Relaxed structures: amorphous Al55Hf26Sr19 oxynitride with 47% N

A learned potential made each cell by melting and quenching, and DFT then relaxed it at 0 K.

A cell of the glass, with its volume free (Al25Hf12N27O30Sr9), relaxed in r2SCAN+rVV10:
103
Lattice="11.0554 0 0 0 11.0554 0 0 0 11.0554" pbc="T T T"
O 8.334 4.761 0.047
Sr 1.857 4.5 0.076
N 6.46 2.222 0.336
O 3.865 3.053 0.404
Hf 6.619 0.173 0.485
O 10.432 6.267 0.639
Al 10.817 1.404 0.842
O 7.716 7.332 0.766
Sr 3.594 8.487 0.864
Hf 2.994 1.274 1
Al 6.083 6.51 0.974
Al 0.643 7.367 1.059
Al 0.553 9.992 1.133
N 9.25 2.2 1.253
O 5.791 4.891 1.445
N 1.264 2.3 1.546
O 2.104 6.513 1.481
O 2.262 10.459 1.519
Hf 5.659 2.965 2.073
Sr 9.607 4.56 2.245
Al 7.41 8.426 2.202
N 7.116 10.224 2.177
O 5.732 7.694 2.345
O 0.321 8.597 2.293
N 10.703 0.152 2.404
N 4.541 1.152 2.508
Al 8.983 1.415 2.921
Al 0.675 1.659 3.24
N 7.179 2.09 3.396
Hf 9.909 9.487 3.45
Sr 2.406 5.506 3.603
N 8.512 7.906 3.59
O 4.324 3.697 3.782
Sr 2.217 9.901 3.813
Hf 6.376 0.18 3.885
Al 3.853 1.901 4.147
Al 5.494 7.805 4.141
N 10.223 2.257 4.202
N 2.061 1.497 4.432
N 8.435 4.584 4.416
O 3.743 8.05 4.353
N 0.176 5.684 4.537
N 8.567 10.83 4.509
Al 8.092 6.354 4.667
N 6.236 6.368 4.922
O 6.243 9.287 4.862
Al 7.43 3.143 4.967
Al 5.104 4.905 5.005
N 10.931 9.07 5.111
N 4.899 0.947 5.384
Hf 10.224 4.175 5.365
Al 9.487 1.031 5.511
Al 10.956 7.217 5.528
O 3.636 5.742 5.683
Hf 8.14 9.054 5.708
N 5.937 3.662 6.022
Al 1.205 1.66 6.065
O 2.684 9.808 6.185
N 9.107 7.12 6.253
O 10.972 0.439 6.376
N 8.152 1.973 6.359
Hf 3.403 7.737 6.374
Al 3.771 0.113 6.571
Al 0.876 9.59 6.602
O 0.696 3.259 6.655
N 1.374 7.554 6.796
O 2.415 1.122 7.228
Hf 5.908 2.021 7.185
N 9.443 4.494 7.303
O 8.103 9.794 7.446
Sr 6.737 5.582 7.493
Sr 2.951 4.499 7.561
O 4.94 7.404 7.668
Al 8.589 2.984 7.829
Al 9.632 6.211 7.854
O 4.903 10.841 7.886
Al 11.019 3.753 8.35
O 0.605 9.686 8.34
N 4.324 2.541 8.452
Sr 9.688 0.061 8.711
O 0.133 5.755 8.734
Al 2.68 1.831 8.841
N 7.017 3.047 8.776
Hf 1.344 7.563 8.962
O 1.549 3.184 9.124
N 9.822 2.549 9.171
O 5.019 5.226 9.151
O 8.621 6.872 9.169
N 3.137 8.713 9.17
Sr 6.902 8.812 9.232
Al 4.265 6.911 9.28
Al 4.064 10.313 9.34
O 2.664 6.122 9.412
Al 1.465 10.165 9.83
Hf 5.318 3.436 9.929
N 2.772 0.443 10.018
O 7.957 10.754 10.278
Hf 8.349 2.873 10.6
O 5.244 7.266 10.707
O 5.176 10.166 10.703
O 0.156 0.081 10.779
Al 8.902 6.382 10.834
N 0.888 8.638 10.816

A cell of the glass, with its volume free (Al24Hf12N26O29Sr8), relaxed in r2SCAN+rVV10:
99
Lattice="10.9689 0 0 0 10.9689 0 0 0 10.9689" pbc="T T T"
O 3.245 3.857 0.035
Sr 3.273 10.62 0.053
O 4.718 1.566 0.251
Al 6.269 0.818 0.455
O 10.965 1.848 0.613
N 8.531 9.703 0.655
Hf 10.397 8.967 0.815
Hf 9.268 0.793 0.973
O 4.188 6.329 1.02
O 6.718 7.308 1.28
N 9.948 6.879 1.432
O 1.582 9.293 1.401
Al 8.938 4.17 1.661
Hf 7.033 9.323 1.812
O 8.335 2.515 1.864
Al 5.108 7.252 2.139
Al 8.215 6.819 2.168
N 4.47 9.011 2.238
N 6.507 0.426 2.371
Sr 1.29 1.018 2.43
O 10.56 4.243 2.403
Sr 3.387 4.602 2.377
O 10.277 10.65 2.376
Al 0.096 5.946 2.574
Al 2.633 8.511 2.674
N 1.764 6.742 2.764
N 8.018 5.157 2.939
Al 6.998 2.166 3.122
Al 4.962 10.605 3.218
N 8.137 8.322 3.34
N 5.475 3.252 3.505
O 3.4 0.484 3.595
N 5.185 6.577 3.84
O 0.31 2.323 4.04
Hf 6.35 4.974 4.336
Hf 9.718 3.751 4.41
O 10.595 5.881 4.359
N 2.698 8.734 4.538
N 8.165 2.385 4.567
Sr 9.3 10.42 4.629
Hf 1.316 7.217 4.798
Hf 8.961 7.226 4.867
Al 4.634 8.08 4.859
N 5.187 9.924 4.942
Al 3.294 10.382 5.047
Al 4.649 2.788 5.133
O 10.674 8.355 5.141
Al 1.084 2.421 5.58
O 8.264 5.27 5.589
N 2.837 2.94 5.85
N 5.216 4.403 6.077
Al 7.578 1.89 6.224
N 5.709 1.662 6.285
N 10.58 3.304 6.333
N 2.04 6.334 6.445
N 8.382 8.169 6.534
O 0.667 0.812 6.591
N 4.766 7.586 6.634
Al 5.242 10.857 6.56
N 3.326 0.014 6.792
O 8.748 0.651 6.797
Hf 3.363 4.87 6.985
Al 10.12 1.664 7.198
Al 8.247 4.898 7.324
Al 5.81 3.254 7.415
Hf 6.66 7.686 7.414
N 7.635 3.171 7.671
Sr 10.597 7.475 7.701
Al 1.711 10.631 7.669
Hf 3.02 1.931 7.772
Hf 3.127 7.712 7.763
O 1.45 8.949 7.84
O 6.029 10.076 7.925
O 6.989 5.846 8.045
Al 10.904 3.875 8.081
O 1.731 3.757 8.283
O 9.765 5.222 8.263
N 4.402 3.133 8.55
N 10.194 2.336 8.909
N 3.328 5.971 8.867
Sr 8.405 10.179 9.037
N 1.922 0.814 9.139
O 6.739 8.125 9.364
Al 5.494 9.336 9.439
O 3.832 8.799 9.48
Hf 8.161 3.052 9.719
Al 2.329 4.647 9.741
Al 0.324 1.253 9.938
O 10.477 7.742 10.063
Sr 5.801 6.036 10.213
Al 4.694 3.068 10.366
O 6.349 3.716 10.449
O 0.861 5.353 10.419
O 10.521 10.645 10.38
N 7.789 1.236 10.454
Al 10.224 6.039 10.692
O 9.026 4.643 10.905
Sr 2.317 7.299 10.936
O 5.815 10.153 10.921

A cell of the glass, with its volume free (Al25Hf11N25O30Sr8), relaxed in r2SCAN+rVV10:
99
Lattice="10.947 0 0 0 10.947 0 0 0 10.947" pbc="T T T"
Sr 8.214 7.55 0.093
Al 9.793 0.037 0.401
O 5.926 8.703 0.519
N 9.025 4.237 0.733
O 6.4 0.323 0.8
N 0.799 3.109 0.768
N 8.938 1.544 1.016
Al 7.231 4.327 1.076
Al 1.833 6.66 1.189
N 3.23 5.269 1.374
O 10.649 9.933 1.488
Al 2.31 3.693 1.645
Hf 4.795 7.088 1.606
O 2.862 8.049 1.573
Sr 2.029 10.317 1.628
Al 10.012 2.919 1.685
N 6.352 5.745 1.735
N 0.161 6.205 1.721
Al 7.316 1.43 1.925
Al 6.558 9.772 1.975
O 6.616 3.046 2.187
O 8.18 8.974 2.248
N 3.517 2.765 2.596
Hf 4.987 4.301 2.906
O 5.461 8.667 2.934
Al 9.773 9.51 2.939
N 6.866 0.309 3.322
O 3.87 10.73 3.321
O 10.139 2.915 3.428
Al 10.766 6.524 3.478
N 4.448 6.29 3.669
Sr 7.364 7.165 3.737
O 1.454 0.917 3.808
Al 3.085 1.47 3.781
O 10.663 8.277 3.87
N 9.811 0.039 4.104
Al 4.244 9.11 4.121
O 9.308 5.99 4.248
Al 5.354 0.372 4.256
Al 10.845 1.581 4.317
O 1.275 5.893 4.537
Al 2.895 6.621 4.526
N 5.68 4.148 4.845
O 2.798 8.377 4.816
Sr 8.545 3.963 5.089
Hf 8.105 10.937 5.059
N 4.216 1.488 5.245
Al 5.198 5.83 5.393
O 7.981 9.03 5.364
Sr 0.756 9.901 5.471
N 5.248 9.886 5.549
Al 5.38 2.731 5.899
O 6.915 1.743 5.953
O 0.079 2.024 6.018
O 3.579 6.193 6.162
N 6.618 6.674 6.196
Al 1.114 5.345 6.254
Al 4.053 0.073 6.405
Sr 9.389 7.346 6.438
O 10.379 4.957 6.598
O 8.932 0.529 6.894
Hf 6.432 8.554 6.876
O 1.916 3.973 7.001
O 1.255 6.898 7.111
N 2.643 10.245 7.055
Hf 3.098 8.134 7.184
Al 7.828 1.86 7.481
Al 0.672 2.701 7.496
O 4.797 2.949 7.544
N 8.113 3.646 7.918
N 10.942 9.271 8.022
Al 3.144 3.276 8.092
N 4.858 8.062 8.068
O 7.977 8.867 8.139
Al 9.645 4.668 8.169
Sr 5.956 5.109 8.514
Hf 9.344 10.363 8.546
N 2.017 1.89 8.671
Hf 0.643 7.443 8.921
Hf 1.713 10.545 8.905
N 10.592 3.359 9.087
N 2.419 8.517 9.126
N 7.731 1.109 9.15
N 9.832 6.206 9.258
O 5.508 10.455 9.252
O 3.726 4.179 9.476
N 10.894 0.459 9.924
Hf 4.368 8.88 9.896
Al 0.712 2.176 10.05
Hf 8.457 2.839 9.961
Al 6.982 10.722 10.137
Sr 4.684 1.719 10.245
N 1.584 6.158 10.319
Al 3.287 5.523 10.446
O 6.658 3.651 10.459
O 4.531 6.783 10.462
O 8.563 9.913 10.505
O 3.123 10.643 10.454
Hf 10.773 5.08 10.882

A cell of the glass, with its volume free (Al25Hf12N27O30Sr9), relaxed in r2SCAN+rVV10:
103
Lattice="11.1662 0 0 0 11.1662 0 0 0 11.1662" pbc="T T T"
Al 6.617 5.117 0.021
Hf 2.023 3.199 0.202
O 4.826 5.323 0.356
Sr 7.086 1.753 0.494
N 2.998 1.269 0.612
N 2.034 5.26 0.682
Sr 9.51 7.187 0.737
Hf 3.51 6.946 0.978
Al 9.943 10.777 1.094
Hf 10.334 3.029 1.394
Sr 6.464 8.711 1.434
N 7.105 4.19 1.491
O 1.91 7.98 1.565
O 8.945 9.45 1.708
N 9.404 1.256 1.76
O 9.834 5.006 1.827
O 0.376 10.494 1.894
O 5.675 0.152 2.037
Al 4.179 1.157 1.967
O 1.002 2.798 2.162
O 4.769 2.808 2.372
Hf 5.382 4.767 2.599
N 4.668 6.796 2.638
Al 0.982 8.949 2.635
Al 8.327 4.582 2.803
Hf 1.354 0.866 2.969
Sr 0.828 5.613 2.966
O 7.997 7.363 3.118
N 10.977 7.852 3.434
N 3.302 1.018 3.66
Hf 9.244 8.869 3.723
O 1.999 9.919 3.653
N 9.258 3.397 3.849
Hf 9.361 1.375 3.992
O 7.016 5.045 4.005
Hf 6.083 10.958 4.021
Al 4.46 2.422 4.194
N 8.142 10.763 4.185
Al 4.531 7.527 4.326
N 0.178 1.118 4.524
N 4.454 4.223 4.615
N 4.77 9.392 4.602
Al 7.604 6.742 4.735
Al 3.263 10.562 4.716
N 5.676 1.397 5.029
O 3.137 6.771 5.187
O 5.875 6.691 5.362
O 10.477 9.834 5.504
O 9.021 5.872 5.596
Sr 1.253 8.26 5.569
N 8.176 8.422 5.631
Al 5.877 4.859 5.771
Al 3.338 5.117 5.806
Hf 8.974 3.771 5.894
Al 0.437 0.001 6
N 8.748 1.589 6.055
Hf 8.613 10.505 6.201
N 2.23 10.676 6.245
O 1.825 4.616 6.53
N 7.22 4.123 6.824
Sr 5.874 8.504 6.949
Hf 9.255 7.354 7.048
O 4.541 4.889 7.151
Sr 6.208 1.871 7.292
O 6.926 10.627 7.312
N 0.119 7.027 7.365
N 10.931 0.466 7.67
Al 9.521 1.619 7.723
O 10.114 3.315 7.708
Sr 1.561 2.388 7.849
Al 1.278 5.732 7.78
Al 2.623 10.334 7.958
N 7.828 6.731 8.282
O 9.808 9.09 8.346
O 4.13 9.426 8.377
Al 7.603 4.921 8.493
Al 0.163 8.179 8.801
O 1.663 9.088 8.787
N 2.616 6.353 9.044
O 5.176 7.004 9.016
O 2.657 0.511 9.055
N 8.571 0.809 9.102
O 0.56 4.849 9.146
Al 10.028 10.759 9.061
Al 7.102 10.9 9.107
Hf 4.272 4.963 9.193
Al 3.591 7.901 9.24
Al 10.325 3.848 9.452
O 6.244 4.43 9.562
Al 6.828 7.523 9.594
N 3.307 3.187 9.657
N 5.472 0.571 9.816
O 8.754 4.437 9.786
N 6.771 9.308 9.926
Al 3.824 1.401 10.05
Al 5.021 9.892 9.982
Al 1.289 5.992 10.348
O 0.16 7.341 10.355
N 0.054 2.86 10.741
O 10.56 10.421 10.663
N 4.01 8.625 10.955
Sr 1.825 10.143 11.043
O 7.205 6.775 11.152

A cell of the glass, with its volume free (Al25Hf12N27O30Sr9), relaxed in r2SCAN+rVV10:
103
Lattice="11.1197 0 0 0 11.1197 0 0 0 11.1197" pbc="T T T"
Al 4.105 9.168 0.079
Hf 8.088 0.741 0.151
Al 1.092 8.683 0.237
Al 4.204 4.423 0.437
O 0.505 6.959 0.369
Al 7.787 3.769 0.608
O 6.435 10.98 0.637
O 0.962 1.148 0.852
Hf 4.846 1.226 0.886
N 3.332 6.012 0.912
Hf 9.663 6.894 1.146
Al 11.016 10.866 1.148
Hf 6.486 8.96 1.516
O 7.538 2.283 1.606
O 6.496 6.873 1.554
O 8.647 8.568 1.585
N 3.983 3.048 1.711
N 8.822 4.915 1.687
Al 1.646 6.125 1.729
N 9.29 0.098 1.776
O 4.446 8.996 1.856
N 0.802 9.441 1.867
N 0.969 4.434 1.976
Al 7.358 5.722 2.579
Al 2.37 3.523 2.673
O 4.931 0.681 2.755
Al 8.758 1.606 2.778
Al 10.415 4.354 2.787
Sr 2.839 10.735 2.849
N 10.485 6.769 2.995
Al 8.806 9.68 3.02
Sr 4.303 6.815 3.078
N 10.206 2.547 3.234
O 1.993 7.098 3.196
O 6.029 4.729 3.32
Al 4.882 3.402 3.356
N 6.985 9.761 3.386
Hf 0.476 8.411 3.617
O 2.036 2.238 3.911
O 3.364 4.343 3.997
Al 0.375 1.624 4.218
N 7.721 6.459 4.195
O 0.825 11.017 4.22
Hf 6.248 0.345 4.266
N 7.928 1.471 4.414
Al 9.497 6.422 4.51
O 10.082 4.724 4.564
N 9.651 9.068 4.556
N 4.986 2.429 4.922
Al 6.6 5.294 4.998
Al 3.18 2.92 5.214
Hf 9.154 3.016 5.227
O 3.448 10.551 5.395
Sr 7.173 8.387 5.516
Al 1.688 10.352 5.619
N 1.176 8.571 5.681
O 7.402 4.015 5.798
N 10.766 1.978 5.873
O 5.472 6.177 6.012
Sr 1.347 5.777 6.07
O 10.091 6.774 6.151
Al 10.49 8.518 6.185
N 6.325 10.788 6.215
Sr 9.135 0.047 6.302
Hf 6.221 2.373 6.628
Al 4.549 10.934 6.741
N 2.304 3.348 6.764
O 1.289 0.023 7.104
O 8.228 2.153 7.254
N 4.622 1.44 7.618
Hf 0.783 1.931 7.556
Al 5.708 5.765 7.721
N 9.87 9.131 7.786
N 5.658 3.914 8.049
Sr 1.893 8.998 8.212
Hf 3.572 3.124 8.346
O 4.194 10.109 8.335
O 7.073 6.74 8.359
O 1.464 6.545 8.489
Sr 9.679 6.494 8.513
O 10.657 3.482 8.552
O 10.272 0.954 8.651
Al 9.231 2.433 8.688
Sr 6.755 9.467 8.677
O 4.635 6.445 8.995
Al 10.142 10.333 9.137
Al 4.016 0.59 9.207
N 2.299 1.563 9.24
Al 6.319 3.28 9.666
Hf 2.874 6.243 9.895
O 8.542 10.542 9.905
N 3.112 4.227 10.026
O 5.292 1.859 10.102
N 8.122 2.694 10.157
Hf 6.447 6.614 10.432
N 0.412 10.139 10.383
Al 1.782 0.405 10.575
O 8.47 6.678 10.604
O 2.658 8.353 10.566
N 5.755 8.519 10.662
Sr 0.836 3.351 10.759
N 6.123 4.507 11.081
N 3.559 11.004 11.066

A cell of the glass, with its volume free (Al25Hf12N27O30Sr9), relaxed in r2SCAN+rVV10:
103
Lattice="11.1424 0 0 0 11.1424 0 0 0 11.1424" pbc="T T T"
Sr 9.038 0.571 0.077
O 6.127 5.078 0.078
Al 0.981 9.45 0.312
N 9.996 4.285 0.368
O 10.301 9.532 0.544
O 1.26 7.7 0.834
Hf 4.405 10.773 1.025
Al 1.72 1.204 1.1
O 3.255 2.033 1.247
N 2.205 10.547 1.277
Sr 5.057 6.732 1.373
Sr 7.504 3.791 1.492
N 9.313 6.917 1.761
Al 10.204 5.313 1.886
Al 9.806 8.69 2.053
O 4.59 4.125 2.213
N 5.165 9.262 2.179
O 8.356 1.079 2.344
O 5.296 0.878 2.544
Al 4.474 2.41 2.463
Al 1.116 7.386 2.62
O 0.924 1.454 2.669
Sr 2.146 3.859 2.93
N 0.552 5.67 2.969
O 8.349 9.034 3.007
N 0.195 8.909 3.099
N 6.501 6.03 3.194
O 2.822 7.524 3.162
Al 6.925 1.129 3.327
Hf 1.301 10.642 3.343
Al 3.808 9.004 3.358
N 9.202 4.543 3.645
Hf 8.331 6.626 3.61
Sr 10.048 1.92 3.816
N 6.743 2.881 3.817
Hf 6.482 9.078 3.913
O 3.813 2.31 4.107
Hf 5.468 4.628 4.135
N 3.131 10.491 4.166
Al 4.438 0.658 4.447
Al 10.722 5.279 4.511
N 6.342 11.035 4.645
O 0.014 0.035 4.86
N 3.522 5.274 4.878
Al 3.301 7.081 4.901
N 4.718 8.299 4.873
Al 8.002 3.662 4.999
O 7.572 7.901 5.137
Sr 9.765 9.074 5.192
O 9.869 6.584 5.294
O 0.506 4.069 5.52
N 6.627 4.545 5.924
O 2.224 8.139 5.867
O 4.333 0.565 6.243
N 9.156 2.84 6.337
Hf 2.398 4.466 6.297
Hf 3.907 9.563 6.338
Al 0.595 0.014 6.483
Al 6.63 0.043 6.463
O 8.446 10.97 6.73
O 2.189 10.612 6.899
Al 10.894 3.147 6.998
Sr 8.009 6.393 6.982
O 3.595 3.045 7.112
Al 2.968 1.276 7.235
N 1.006 1.724 7.181
Hf 5.604 3.363 7.19
O 10.936 9.677 7.243
N 1.901 5.974 7.432
O 5.876 9.823 7.382
N 6.467 1.549 7.631
Hf 1.495 8.19 7.784
Hf 8.506 1.662 7.927
O 8.693 8.466 8.142
Al 9.319 10.13 8.117
N 3.423 8.687 8.215
Al 7.015 8.977 8.616
N 10.834 3.976 8.739
O 5.591 4.487 8.728
O 10.086 0.5 8.77
Al 0.977 5.319 8.857
N 3.252 0.879 9.024
Hf 0.999 0.79 9.229
N 6.233 7.454 9.235
O 8.263 5.492 9.306
Al 3.104 10.191 9.334
Hf 5.766 0.326 9.411
O 0.669 7.044 9.43
N 7.636 10.587 9.377
Al 4.549 8.065 9.555
O 8.37 2.618 9.685
Al 6.519 5.691 9.664
N 1.312 9.902 9.691
Al 9.247 4.134 9.785
N 4.663 9.849 10.316
Sr 9.464 7.394 10.381
Sr 4.102 3.563 10.547
N 1.775 4.806 10.534
O 3.593 7.034 10.59
Al 0.394 3.61 10.694
Al 1.929 6.615 10.767
N 0.67 1.814 10.909
O 5.62 1.205 11.124
